Relaxed structures from a DFT study of SiHCl3 adsorbed on Ru(0001)

They can include metastable forms and reference structures, such as a clean host or a free molecule. Learned potentials proposed many of the starting structures, and made any amorphous part.

A slab (Cl3HRu64Si), relaxed in rev-vdW-DF2 with the first 32 atoms held:
69
Lattice="10.8425 0 0 -5.4212 9.3898 0 0 0 25" pbc="T T F"
Ru 0 1.565 6
Ru 2.711 1.565 6
Ru 5.421 1.565 6
Ru 8.132 1.565 6
Ru -1.355 3.912 6
Ru 1.355 3.912 6
Ru 4.066 3.912 6
Ru 6.777 3.912 6
Ru -2.711 6.26 6
Ru 0 6.26 6
Ru 2.711 6.26 6
Ru 5.421 6.26 6
Ru -4.066 8.607 6
Ru -1.355 8.607 6
Ru 1.355 8.607 6
Ru 4.066 8.607 6
Ru 1.355 0.783 8.138
Ru 4.066 0.783 8.138
Ru 6.777 0.783 8.138
Ru 9.487 0.783 8.138
Ru 0 3.13 8.138
Ru 2.711 3.13 8.138
Ru 5.421 3.13 8.138
Ru 8.132 3.13 8.138
Ru -1.355 5.477 8.138
Ru 1.355 5.477 8.138
Ru 4.066 5.477 8.138
Ru 6.777 5.477 8.138
Ru -2.711 7.825 8.138
Ru 0 7.825 8.138
Ru 2.711 7.825 8.138
Ru 5.421 7.825 8.138
Ru 0.008 1.562 10.271
Ru 2.717 1.557 10.27
Ru 5.426 1.562 10.271
Ru 8.138 1.56 10.287
Ru -1.353 3.905 10.263
Ru 1.359 3.91 10.271
Ru 4.076 3.911 10.27
Ru 6.788 3.904 10.264
Ru -2.704 6.256 10.264
Ru 0.008 6.261 10.263
Ru 2.717 6.255 10.271
Ru 5.427 6.263 10.264
Ru -4.066 8.601 10.264
Ru -1.343 8.601 10.264
Ru 1.363 8.605 10.286
Ru 4.072 8.604 10.286
Ru 1.381 0.778 12.322
Ru 4.046 0.777 12.321
Ru 2.715 3.128 12.33
Ru 5.416 3.15 12.321
Ru 0.013 3.15 12.323
Ru 8.137 3.163 12.324
Ru -1.351 5.475 12.331
Ru 1.344 5.456 12.323
Ru 4.083 5.457 12.322
Ru 6.778 5.475 12.33
Ru -2.708 7.825 12.33
Ru -0.026 7.804 12.324
Ru 5.455 7.806 12.324
Ru 6.753 0.796 12.37
Ru 9.517 0.797 12.371
Ru 2.713 7.792 12.371
Cl 6.461 0.962 15.035
Cl 9.809 0.966 15.033
Cl 2.718 7.455 15.033
Si 2.715 9.388 15.743
H 2.716 9.388 17.221

A slab (Cl3HRu64Si), relaxed in rev-vdW-DF2 with the first 32 atoms held:
69
Lattice="10.8425 0 0 -5.4212 9.3898 0 0 0 25" pbc="T T F"
Ru 0 1.565 6
Ru 2.711 1.565 6
Ru 5.421 1.565 6
Ru 8.132 1.565 6
Ru -1.355 3.912 6
Ru 1.355 3.912 6
Ru 4.066 3.912 6
Ru 6.777 3.912 6
Ru -2.711 6.26 6
Ru 0 6.26 6
Ru 2.711 6.26 6
Ru 5.421 6.26 6
Ru -4.066 8.607 6
Ru -1.355 8.607 6
Ru 1.355 8.607 6
Ru 4.066 8.607 6
Ru 1.355 0.783 8.138
Ru 4.066 0.783 8.138
Ru 6.777 0.783 8.138
Ru 9.487 0.783 8.138
Ru 0 3.13 8.138
Ru 2.711 3.13 8.138
Ru 5.421 3.13 8.138
Ru 8.132 3.13 8.138
Ru -1.355 5.477 8.138
Ru 1.355 5.477 8.138
Ru 4.066 5.477 8.138
Ru 6.777 5.477 8.138
Ru -2.711 7.825 8.138
Ru 0 7.825 8.138
Ru 2.711 7.825 8.138
Ru 5.421 7.825 8.138
Ru 0.013 1.559 10.264
Ru 2.718 1.562 10.287
Ru 5.427 1.562 10.286
Ru 8.132 1.559 10.264
Ru -1.349 3.905 10.27
Ru 1.36 3.909 10.271
Ru 4.072 3.907 10.287
Ru 6.784 3.909 10.271
Ru -2.707 6.258 10.271
Ru 0.01 6.258 10.271
Ru 2.722 6.252 10.264
Ru 5.424 6.252 10.263
Ru -4.058 8.608 10.263
Ru -1.349 8.602 10.271
Ru 1.361 8.61 10.264
Ru 4.073 8.603 10.265
Ru 1.329 0.761 12.324
Ru 6.81 0.763 12.324
Ru 9.49 0.783 12.33
Ru -0.02 3.125 12.322
Ru 8.157 3.125 12.322
Ru -1.351 5.475 12.33
Ru 1.35 5.497 12.322
Ru 4.071 5.511 12.324
Ru 6.789 5.498 12.323
Ru -2.722 7.804 12.323
Ru 0.017 7.805 12.322
Ru 2.712 7.822 12.33
Ru 5.425 7.822 12.331
Ru 4.068 0.75 12.371
Ru 2.687 3.143 12.37
Ru 5.45 3.144 12.372
Cl 4.07 0.41 15.04
Cl 2.396 3.31 15.042
Cl 5.744 3.31 15.039
Si 4.07 2.343 15.749
H 4.071 2.344 17.227

A slab (Cl3HRu64Si), relaxed in rev-vdW-DF2 with the first 32 atoms held:
69
Lattice="10.8425 0 0 -5.4212 9.3898 0 0 0 25" pbc="T T F"
Ru 0 1.565 6
Ru 2.711 1.565 6
Ru 5.421 1.565 6
Ru 8.132 1.565 6
Ru -1.355 3.912 6
Ru 1.355 3.912 6
Ru 4.066 3.912 6
Ru 6.777 3.912 6
Ru -2.711 6.26 6
Ru 0 6.26 6
Ru 2.711 6.26 6
Ru 5.421 6.26 6
Ru -4.066 8.607 6
Ru -1.355 8.607 6
Ru 1.355 8.607 6
Ru 4.066 8.607 6
Ru 1.355 0.783 8.138
Ru 4.066 0.783 8.138
Ru 6.777 0.783 8.138
Ru 9.487 0.783 8.138
Ru 0 3.13 8.138
Ru 2.711 3.13 8.138
Ru 5.421 3.13 8.138
Ru 8.132 3.13 8.138
Ru -1.355 5.477 8.138
Ru 1.355 5.477 8.138
Ru 4.066 5.477 8.138
Ru 6.777 5.477 8.138
Ru -2.711 7.825 8.138
Ru 0 7.825 8.138
Ru 2.711 7.825 8.138
Ru 5.421 7.825 8.138
Ru 0.004 1.562 10.273
Ru 2.717 1.558 10.27
Ru 5.431 1.563 10.273
Ru 8.138 1.561 10.297
Ru -1.349 3.905 10.272
Ru 1.358 3.906 10.269
Ru 4.077 3.906 10.27
Ru 6.783 3.906 10.273
Ru -2.704 6.254 10.26
Ru 0.004 6.258 10.27
Ru 2.717 6.26 10.269
Ru 5.43 6.258 10.27
Ru -4.061 8.604 10.261
Ru -1.347 8.604 10.26
Ru 1.365 8.605 10.272
Ru 4.07 8.606 10.273
Ru 1.38 0.78 12.322
Ru 4.048 0.78 12.322
Ru 0.034 3.147 12.324
Ru 2.714 3.123 12.33
Ru 5.395 3.145 12.323
Ru -1.342 5.495 12.323
Ru 1.355 5.478 12.33
Ru 4.073 5.478 12.33
Ru 6.77 5.495 12.322
Ru -2.708 7.824 12.334
Ru -0.009 7.804 12.323
Ru 2.713 7.787 12.324
Ru 5.436 7.805 12.322
Ru 6.75 0.763 12.373
Ru 9.52 0.764 12.371
Ru 8.136 3.163 12.372
Cl 6.464 0.596 15.046
Cl 9.811 0.595 15.046
Cl 8.138 3.494 15.048
Si 8.138 1.561 15.757
H 8.139 1.559 17.235

A slab (Cl3HRu64Si), relaxed in rev-vdW-DF2 with the first 32 atoms held:
69
Lattice="10.8425 0 0 -5.4212 9.3898 0 0 0 25" pbc="T T F"
Ru 0 1.565 6
Ru 2.711 1.565 6
Ru 5.421 1.565 6
Ru 8.132 1.565 6
Ru -1.355 3.912 6
Ru 1.355 3.912 6
Ru 4.066 3.912 6
Ru 6.777 3.912 6
Ru -2.711 6.26 6
Ru 0 6.26 6
Ru 2.711 6.26 6
Ru 5.421 6.26 6
Ru -4.066 8.607 6
Ru -1.355 8.607 6
Ru 1.355 8.607 6
Ru 4.066 8.607 6
Ru 1.355 0.783 8.138
Ru 4.066 0.783 8.138
Ru 6.777 0.783 8.138
Ru 9.487 0.783 8.138
Ru 0 3.13 8.138
Ru 2.711 3.13 8.138
Ru 5.421 3.13 8.138
Ru 8.132 3.13 8.138
Ru -1.355 5.477 8.138
Ru 1.355 5.477 8.138
Ru 4.066 5.477 8.138
Ru 6.777 5.477 8.138
Ru -2.711 7.825 8.138
Ru 0 7.825 8.138
Ru 2.711 7.825 8.138
Ru 5.421 7.825 8.138
Ru 0.006 1.558 10.273
Ru 2.717 1.558 10.273
Ru 5.424 1.559 10.269
Ru 8.143 1.558 10.27
Ru -1.346 3.911 10.27
Ru 1.362 3.907 10.26
Ru 4.07 3.91 10.27
Ru 6.783 3.913 10.269
Ru -2.707 6.258 10.273
Ru 0.005 6.257 10.261
Ru 2.719 6.257 10.26
Ru 5.431 6.258 10.272
Ru -4.059 8.603 10.298
Ru -1.352 8.605 10.273
Ru 1.361 8.6 10.27
Ru 4.075 8.605 10.272
Ru 4.099 0.799 12.324
Ru 6.779 0.776 12.33
Ru 9.461 0.797 12.323
Ru -0.007 3.148 12.322
Ru 2.724 3.148 12.323
Ru 5.421 3.13 12.329
Ru 8.139 3.131 12.329
Ru 6.779 5.44 12.324
Ru -1.341 5.457 12.322
Ru 1.357 5.476 12.334
Ru 4.057 5.457 12.323
Ru 0.024 7.822 12.322
Ru 2.692 7.822 12.322
Ru 1.359 0.815 12.373
Ru -2.678 7.806 12.372
Ru 5.395 7.805 12.372
Cl 1.361 1.146 15.044
Cl -2.39 7.635 15.045
Cl 5.108 7.635 15.049
Si -4.061 8.604 15.757
H -4.059 8.607 17.235

A slab (Cl3HRu64Si), relaxed in rev-vdW-DF2 with the first 32 atoms held:
69
Lattice="10.8425 0 0 -5.4212 9.3898 0 0 0 25" pbc="T T F"
Ru 0 1.565 6
Ru 2.711 1.565 6
Ru 5.421 1.565 6
Ru 8.132 1.565 6
Ru -1.355 3.912 6
Ru 1.355 3.912 6
Ru 4.066 3.912 6
Ru 6.777 3.912 6
Ru -2.711 6.26 6
Ru 0 6.26 6
Ru 2.711 6.26 6
Ru 5.421 6.26 6
Ru -4.066 8.607 6
Ru -1.355 8.607 6
Ru 1.355 8.607 6
Ru 4.066 8.607 6
Ru 1.355 0.783 8.138
Ru 4.066 0.783 8.138
Ru 6.777 0.783 8.138
Ru 9.487 0.783 8.138
Ru 0 3.13 8.138
Ru 2.711 3.13 8.138
Ru 5.421 3.13 8.138
Ru 8.132 3.13 8.138
Ru -1.355 5.477 8.138
Ru 1.355 5.477 8.138
Ru 4.066 5.477 8.138
Ru 6.777 5.477 8.138
Ru -2.711 7.825 8.138
Ru 0 7.825 8.138
Ru 2.711 7.825 8.138
Ru 5.421 7.825 8.138
Ru -4.07 8.61 10.244
Ru 0.009 1.565 10.272
Ru 2.724 1.553 10.268
Ru 5.426 1.56 10.268
Ru 8.134 1.563 10.281
Ru -1.347 3.903 10.267
Ru 1.363 3.915 10.263
Ru 4.076 3.907 10.266
Ru 6.783 3.911 10.268
Ru -2.704 6.256 10.268
Ru 0.004 6.258 10.284
Ru 2.712 6.252 10.263
Ru 5.439 6.254 10.267
Ru -1.349 8.603 10.268
Ru 1.368 8.605 10.267
Ru 4.07 8.599 10.272
Ru 1.355 0.825 12.346
Ru 4.066 0.82 12.33
Ru 6.796 0.8 12.322
Ru 9.481 0.786 12.327
Ru 0.024 3.099 12.317
Ru 2.712 3.125 12.327
Ru 5.424 3.128 12.328
Ru 8.127 3.104 12.322
Ru 1.394 5.455 12.318
Ru 4.071 5.479 12.327
Ru 6.744 5.458 12.33
Ru 2.749 7.82 12.317
Ru 5.384 7.804 12.346
Ru -1.354 5.43 12.366
Ru -2.706 7.821 12.424
Ru 0.041 7.848 12.366
H -4.041 8.593 13.377
Si -1.895 7.348 14.522
Cl -1.467 5.227 14.875
Cl 0.153 8.047 14.877
Cl -2.832 7.878 16.294
